Relaxed surfaces of TaC (Fm-3m)

Miller indices refer to the conventional cell with roughly a = 4.5 Å. A slab's termination, or an adsorbate's site, needn't be the most stable one. Unless it was free, the lattice is the bulk crystal's, which may come from another functional.

A (100) slab (6 C and 6 Ta atoms), relaxed in r2SCAN:
12
Lattice="3.1552 0 0 0 3.1552 0 0 0 26.0553" pbc="T T F"
C 1.578 1.578 7.394
Ta 0 0 7.592
C 0 0 9.66
Ta 1.578 1.578 9.724
Ta 0 0 11.875
C 1.578 1.578 11.942
C 0 0 14.113
Ta 1.578 1.578 14.181
Ta 0 0 16.331
C 1.578 1.578 16.395
Ta 1.578 1.578 18.463
C 0 0 18.662
